Relaxed surfaces of DyNi2P2 (I4/mmm)

Miller indices refer to the conventional cell with roughly a = 3.9 Å, c = 9.3 Å. A slab's termination, or an adsorbate's site, needn't be the most stable one. Unless it was free, the lattice is the bulk crystal's, which may come from another functional.

A (110) slab (6 Dy, 12 Ni and 12 P atoms), relaxed in r2SCAN:
30
Lattice="5.4546 0 0 0 9.3027 0 0 0 23.5219" pbc="T T F"
P 2.727 1.132 7.615
P 2.727 8.171 7.615
Dy 0 0 7.787
Ni 1.472 2.171 9.141
Ni 3.982 2.171 9.141
Ni 1.472 7.132 9.141
Ni 3.982 7.132 9.141
P 2.727 3.523 10.333
P 2.727 5.779 10.333
P 0 1.196 10.384
Dy 0 4.651 10.364
P 0 8.107 10.384
Dy 2.727 0 10.472
Ni 1.371 2.326 11.761
Ni 4.084 2.326 11.761
Ni 1.371 6.977 11.761
Ni 4.084 6.977 11.761
Dy 2.727 4.651 13.05
P 0 3.456 13.138
P 0 5.847 13.138
Dy 0 0 13.158
P 2.727 1.128 13.189
P 2.727 8.175 13.189
Ni 1.472 2.481 14.381
Ni 3.982 2.481 14.381
Ni 1.472 6.822 14.381
Ni 3.982 6.822 14.381
Dy 0 4.651 15.735
P 2.727 3.52 15.907
P 2.727 5.783 15.907

A (110) slab with CO2H added as an adsorbate (1 C, 6 Dy, 1 H, 12 Ni, 2 O and 12 P atoms), relaxed in r2SCAN with the first 17 atoms held:
34
Lattice="5.4546 0 0 0 9.3027 0 0 0 23.5219" pbc="T T F"
P 2.727 1.132 6.365
P 2.727 8.171 6.365
Dy 0 0 6.537
Ni 1.472 2.171 7.891
Ni 3.982 2.171 7.891
Ni 1.472 7.132 7.891
Ni 3.982 7.132 7.891
P 0 1.196 9.134
P 2.727 3.523 9.083
Dy 0 4.651 9.114
P 2.727 5.779 9.083
P 0 8.107 9.134
Dy 2.727 0 9.222
Ni 1.371 2.326 10.511
Ni 4.084 2.326 10.511
Ni 1.371 6.977 10.511
Ni 4.084 6.977 10.511
P 0.014 3.531 11.814
Dy 2.708 4.618 11.816
P 2.71 1.126 11.903
P 0.003 5.826 11.875
P 2.726 8.159 11.927
Dy 5.453 9.278 12.098
Ni 4.003 2.482 13.041
Ni 1.48 6.78 13.125
Ni 3.977 6.771 13.115
Ni 1.324 2.339 13.192
O 5.334 0.201 14.407
C 0.286 1.389 14.449
Dy 0.01 4.481 14.539
P 2.757 3.505 14.589
P 2.735 5.733 14.625
O 0.099 2.029 15.671
H 4.94 1.49 16.201

A (110) slab with CO2H added as an adsorbate (1 C, 6 Dy, 1 H, 12 Ni, 2 O and 12 P atoms), relaxed in r2SCAN with the first 17 atoms held:
34
Lattice="5.4546 0 0 0 9.3027 0 0 0 23.5219" pbc="T T F"
P 2.727 1.132 6.365
P 2.727 8.171 6.365
Dy 0 0 6.537
Ni 1.472 2.171 7.891
Ni 3.982 2.171 7.891
Ni 1.472 7.132 7.891
Ni 3.982 7.132 7.891
P 0 1.196 9.134
P 2.727 3.523 9.083
Dy 0 4.651 9.114
P 2.727 5.779 9.083
P 0 8.107 9.134
Dy 2.727 0 9.222
Ni 1.371 2.326 10.511
Ni 4.084 2.326 10.511
Ni 1.371 6.977 10.511
Ni 4.084 6.977 10.511
P 0 3.556 11.78
Dy 2.727 4.6 11.818
P 2.727 1.143 11.934
P 0 5.826 11.871
P 2.727 8.159 11.923
Dy 0 9.252 12.086
Ni 1.288 2.379 13.127
Ni 4.166 2.379 13.127
Ni 1.482 6.768 13.116
Ni 3.972 6.768 13.116
O 0 0.157 14.377
C 0 1.426 14.373
P 2.727 3.48 14.531
Dy 0 4.482 14.539
P 2.727 5.714 14.614
O 0 2.008 15.644
H 0 1.3 16.308

A (110) slab with CO2H added as an adsorbate (1 C, 6 Dy, 1 H, 12 Ni, 2 O and 12 P atoms), relaxed in r2SCAN with the first 17 atoms held:
34
Lattice="5.4546 0 0 0 9.3027 0 0 0 23.5219" pbc="T T F"
P 2.727 1.132 6.365
P 2.727 8.171 6.365
Dy 0 0 6.537
Ni 1.472 2.171 7.891
Ni 3.982 2.171 7.891
Ni 1.472 7.132 7.891
Ni 3.982 7.132 7.891
P 0 1.196 9.134
P 2.727 3.523 9.083
Dy 0 4.651 9.114
P 2.727 5.779 9.083
P 0 8.107 9.134
Dy 2.727 0 9.222
Ni 1.371 2.326 10.511
Ni 4.084 2.326 10.511
Ni 1.371 6.977 10.511
Ni 4.084 6.977 10.511
Dy 2.694 4.701 11.827
P 2.734 1.126 11.899
P 0.003 3.487 11.859
P 0.023 5.824 11.866
P 2.727 8.159 11.911
Dy 5.448 0.002 12.031
Ni 1.482 2.508 13.102
Ni 3.956 2.548 13.092
Ni 3.977 6.803 13.093
Ni 1.305 7.044 13.274
O 0.1 0.147 14.261
Dy 5.449 4.68 14.479
C 0.697 8.368 14.52
P 2.711 3.536 14.643
P 2.743 5.772 14.629
O 1.002 8.235 15.816
H 1.555 7.434 15.897

A (110) slab with CO2H added as an adsorbate (1 C, 6 Dy, 1 H, 12 Ni, 2 O and 12 P atoms), relaxed in r2SCAN with the first 17 atoms held:
34
Lattice="5.4546 0 0 0 9.3027 0 0 0 23.5219" pbc="T T F"
P 2.727 1.132 6.365
P 2.727 8.171 6.365
Dy 0 0 6.537
Ni 1.472 2.171 7.891
Ni 3.982 2.171 7.891
Ni 1.472 7.132 7.891
Ni 3.982 7.132 7.891
P 0 1.196 9.134
P 2.727 3.523 9.083
Dy 0 4.651 9.114
P 2.727 5.779 9.083
P 0 8.107 9.134
Dy 2.727 0 9.222
Ni 1.371 2.326 10.511
Ni 4.084 2.326 10.511
Ni 1.371 6.977 10.511
Ni 4.084 6.977 10.511
P 0.007 3.519 11.845
Dy 2.706 4.649 11.804
P 2.733 1.119 11.863
P 5.451 5.833 11.896
P 2.735 8.165 11.946
Dy 0.012 0.009 12.083
Ni 3.926 2.536 13.004
Ni 1.427 2.429 13.089
Ni 1.464 6.814 13.138
Ni 3.991 6.816 13.139
O 0.286 0.93 14.206
P 2.736 3.517 14.576
Dy 0.006 4.469 14.623
P 2.728 5.743 14.616
C 0.03 1.28 15.413
O 0.011 2.45 15.825
H 5.269 0.463 16.114

A (110) slab with CO2H added as an adsorbate (1 C, 6 Dy, 1 H, 12 Ni, 2 O and 12 P atoms), relaxed in r2SCAN with the first 17 atoms held:
34
Lattice="5.4546 0 0 0 9.3027 0 0 0 23.5219" pbc="T T F"
P 2.727 1.132 6.365
P 2.727 8.171 6.365
Dy 0 0 6.537
Ni 1.472 2.171 7.891
Ni 3.982 2.171 7.891
Ni 1.472 7.132 7.891
Ni 3.982 7.132 7.891
P 0 1.196 9.134
P 2.727 3.523 9.083
Dy 0 4.651 9.114
P 2.727 5.779 9.083
P 0 8.107 9.134
Dy 2.727 0 9.222
Ni 1.371 2.326 10.511
Ni 4.084 2.326 10.511
Ni 1.371 6.977 10.511
Ni 4.084 6.977 10.511
Dy 2.727 4.657 11.805
P 0 5.777 11.839
P 2.727 1.136 11.946
P 0 3.468 11.896
P 2.727 8.182 11.864
Dy 0 9.293 12.082
Ni 1.478 6.813 13.042
Ni 3.976 6.813 13.042
Ni 1.465 2.487 13.137
Ni 3.99 2.487 13.137
O 0 8.356 14.191
P 2.727 3.56 14.615
Dy 0 4.827 14.625
P 2.727 5.788 14.578
C 0 8.01 15.425
O 0 6.837 15.834
H 0 8.828 16.157
